Relaxed structures: Tl on BP(110)

The contact is strained to fit the semiconductor's face, in one or more orientations, and the learned potential PET-MAD chose the terminations. DFT then relaxed each cell, with the semiconductor's middle held.

A periodic cell with two interfaces (B52P52Tl33), relaxed in r2SCAN:
137
Lattice="-6.4092 0 0 -3.2046 -9.064 0 -1.7554 -0.0989 38.5003" pbc="T T T"
B -8.012 -6.798 0.801
B -4.807 -6.798 0.801
P -6.409 -5.665 0.801
P -3.205 -5.665 0.801
B -4.807 -2.266 0.801
B -1.602 -2.266 0.801
P -6.409 -1.133 0.801
P -3.205 -1.133 0.801
B -9.614 -9.064 2.403
B -6.409 -9.064 2.403
P -8.011 -7.931 2.403
P -4.807 -7.931 2.403
B -6.409 -4.532 2.403
B -3.205 -4.532 2.403
P -4.807 -3.399 2.403
P -1.602 -3.399 2.403
B -8.012 -6.798 4.006
B -4.807 -6.798 4.006
P -6.409 -5.665 4.006
P -3.205 -5.665 4.006
B -4.807 -2.266 4.006
B -1.602 -2.266 4.006
P -6.409 -1.133 4.006
P -3.205 -1.133 4.006
B -9.615 -9.06 5.606
B -6.41 -9.062 5.611
P -8.013 -7.928 5.62
P -4.807 -7.925 5.62
B -6.413 -4.528 5.606
B -3.204 -4.528 5.612
P -4.808 -3.395 5.62
P -1.604 -3.394 5.621
B -8.013 -6.79 7.224
B -4.808 -6.79 7.223
P -6.411 -5.665 7.216
P -3.206 -5.661 7.234
B -4.808 -2.259 7.222
B -1.606 -2.258 7.227
P -6.413 -1.129 7.223
P -3.208 -1.129 7.227
B -9.618 -8.981 8.733
B -6.405 -4.464 8.727
B -6.412 -8.999 8.753
B -3.204 -4.456 8.753
P -8.016 -7.915 8.868
P -4.819 -7.904 8.872
P -4.813 -3.379 8.871
P -1.597 -3.382 8.878
Tl -6.322 -1.448 10.628
Tl -6.18 -5.945 10.658
Tl -2.998 -5.938 10.749
Tl -3.116 -1.383 10.72
Tl -7.94 -3.508 12.918
Tl -4.598 -8.773 13.071
Tl -7.764 -7.45 13.062
Tl -4.825 -1.936 13.374
Tl -4.819 -5.245 13.555
Tl -8.545 -5.434 15.617
Tl -2.393 -1.741 15.696
Tl -8.919 -9.025 15.878
Tl -5.636 -7.267 15.914
Tl -5.599 -3.523 16.37
Tl -6.784 -8.978 18.44
Tl -3.507 -6.925 18.376
Tl -3.071 -3.522 18.364
Tl -6.899 -1.392 18.612
Tl -6.776 -5.468 18.703
Tl -5.362 -3.404 20.671
Tl -5.397 -7.293 21.022
Tl -8.714 -8.869 21.079
Tl -8.924 -5.333 21.284
Tl -2.453 -1.68 21.274
Tl -6.423 -5.266 23.374
Tl -6.439 -1.886 23.46
Tl -9.839 -7.338 23.793
Tl -6.725 -8.681 23.871
Tl -3.31 -3.553 24.04
Tl -8.091 -6.067 26.181
Tl -8.1 -1.539 26.209
Tl -4.915 -6.075 26.26
Tl -4.892 -1.592 26.264
P -9.773 -8.02 28.03
P -6.565 -8.015 28.019
P -6.568 -3.481 28.028
P -3.364 -3.492 28.034
B -8.168 -9.098 28.144
B -8.165 -4.568 28.143
B -4.962 -9.102 28.152
B -4.969 -4.564 28.165
B -9.77 -6.893 29.672
B -6.566 -6.899 29.67
P -8.167 -5.766 29.667
P -4.965 -5.766 29.679
B -6.566 -2.364 29.675
B -3.362 -2.358 29.675
P -8.168 -1.234 29.673
P -4.965 -1.23 29.673
P -9.769 -8.029 31.275
P -6.565 -8.028 31.275
B -8.167 -4.63 31.284
B -4.962 -4.63 31.289
P -6.564 -3.497 31.276
P -3.36 -3.498 31.276
B -4.962 -0.096 31.286
B -1.758 -0.097 31.286
B -9.768 -6.898 32.888
B -6.563 -6.899 32.888
P -8.166 -5.765 32.887
P -4.96 -5.765 32.889
B -6.563 -2.368 32.889
B -3.359 -2.366 32.888
P -8.165 -1.232 32.888
P -4.961 -1.233 32.887
P -9.767 -8.03 34.495
P -6.562 -8.03 34.495
B -8.165 -4.631 34.495
B -4.96 -4.631 34.495
P -6.562 -3.498 34.495
P -3.358 -3.498 34.495
B -4.96 -0.099 34.495
B -1.755 -0.099 34.495
B -9.767 -6.897 36.097
B -6.562 -6.897 36.097
P -8.165 -5.764 36.097
P -4.96 -5.764 36.097
B -6.562 -2.365 36.097
B -3.358 -2.365 36.097
P -8.165 -1.232 36.097
P -4.96 -1.232 36.097
P -9.767 -8.03 37.699
P -6.562 -8.03 37.699
B -8.165 -4.631 37.699
B -4.96 -4.631 37.699
P -6.562 -3.498 37.699
P -3.358 -3.498 37.699
B -4.96 -0.099 37.699
B -1.755 -0.099 37.699

A periodic cell with two interfaces (B46P49Tl27), relaxed in r2SCAN:
122
Lattice="6.4092 0 0 0 9.064 0 -1.7678 -2.739 34.291" pbc="T T T"
B 1.602 2.266 0.801
B 4.807 2.266 0.801
P 0 3.399 0.801
P 3.205 3.399 0.801
B 1.602 6.798 0.801
B 4.807 6.798 0.801
P 0 7.931 0.801
P 3.205 7.931 0.801
B 0 0 2.403
B 3.205 0 2.403
P 1.602 1.133 2.403
P 4.807 1.133 2.403
B 0 4.532 2.403
B 3.205 4.532 2.403
P 1.602 5.665 2.403
P 4.807 5.665 2.403
B 1.602 2.266 4.006
B 4.807 2.266 4.006
P 0 3.399 4.006
P 3.205 3.399 4.006
B 1.602 6.798 4.006
B 4.807 6.798 4.006
P 0 7.931 4.006
P 3.205 7.931 4.006
B 0.004 0.003 5.606
B 3.204 0.006 5.604
P 1.602 1.139 5.619
P 4.809 1.134 5.621
B 0.001 4.533 5.609
B 3.207 4.534 5.607
P 1.603 5.666 5.619
P 4.809 5.667 5.615
B 1.605 2.275 7.222
B 4.809 2.271 7.226
P 0.002 3.4 7.23
P 3.208 3.403 7.226
B 1.603 6.802 7.22
B 4.814 6.81 7.211
P 0.005 7.937 7.218
P 3.206 7.931 7.213
B 0.012 0.061 8.748
B 3.201 0.085 8.713
B 0.005 4.609 8.743
B 3.217 4.606 8.741
P 4.814 5.692 8.846
P 4.809 1.136 8.88
P 1.601 1.151 8.867
P 1.611 5.684 8.87
Tl 3.217 7.661 10.642
Tl 0.047 3.126 10.704
Tl 3.262 3.101 10.655
Tl 0.062 7.587 10.676
Tl 4.802 5.669 12.49
Tl 5.376 0.895 12.74
Tl 1.904 2.254 13.316
Tl 1.514 5.521 13.48
Tl 2.936 -0.707 13.879
Tl 4.703 3.382 14.777
Tl 5.426 6.541 15.613
Tl 0.199 0.389 15.793
Tl 1.244 3.574 16.269
Tl 2.308 6.874 16.741
Tl 3.457 1.099 17.018
Tl 4.273 4.485 18.087
Tl 5.426 -1.455 18.801
Tl -0.089 1.712 18.785
Tl 1.044 5.048 19.178
Tl 2.299 -0.762 19.651
Tl 2.878 2.381 20.188
Tl -0.681 3.591 21.43
Tl 3.292 5.89 21.427
Tl 0.658 0.523 22.331
Tl -0.177 6.392 23.218
Tl 2.952 2.874 23.429
P -0.467 2.658 24.114
Tl 3.08 -1.002 24.227
P 5.065 0.98 25.292
P 1.368 5.189 25.423
P 4.648 5.213 25.448
B -0.208 4.016 25.542
B 3.004 4.177 25.537
P 0.653 0.191 25.743
P 3.046 -1.592 27.033
B 4.642 1.814 27.047
P 2.974 2.841 26.968
B 4.672 6.399 27.022
P -0.06 -1.541 27.124
B 1.307 1.681 27.072
P -0.192 2.939 27.146
B 1.461 6.317 27.073
B 3.027 4.032 28.628
P 4.652 5.212 28.646
B -0.16 -0.464 28.73
B 3.036 -0.479 28.663
P 1.435 0.653 28.719
P 4.633 0.657 28.656
B -0.163 4.075 28.71
P 1.442 5.187 28.672
P -0.166 -1.606 30.285
P 3.039 -1.606 30.285
B 1.437 1.793 30.285
B 4.641 1.793 30.285
P -0.166 2.926 30.285
P 3.039 2.926 30.285
B 1.437 6.325 30.285
B 4.641 6.325 30.285
B -0.166 -0.473 31.888
B 3.039 -0.473 31.888
P 1.437 0.66 31.888
P 4.641 0.66 31.888
B -0.166 4.059 31.888
B 3.039 4.059 31.888
P 1.437 5.192 31.888
P 4.641 5.192 31.888
P -0.166 -1.606 33.49
P 3.039 -1.606 33.49
B 1.437 1.793 33.49
B 4.641 1.793 33.49
P -0.166 2.926 33.49
P 3.039 2.926 33.49
B 1.437 6.325 33.49
B 4.641 6.325 33.49
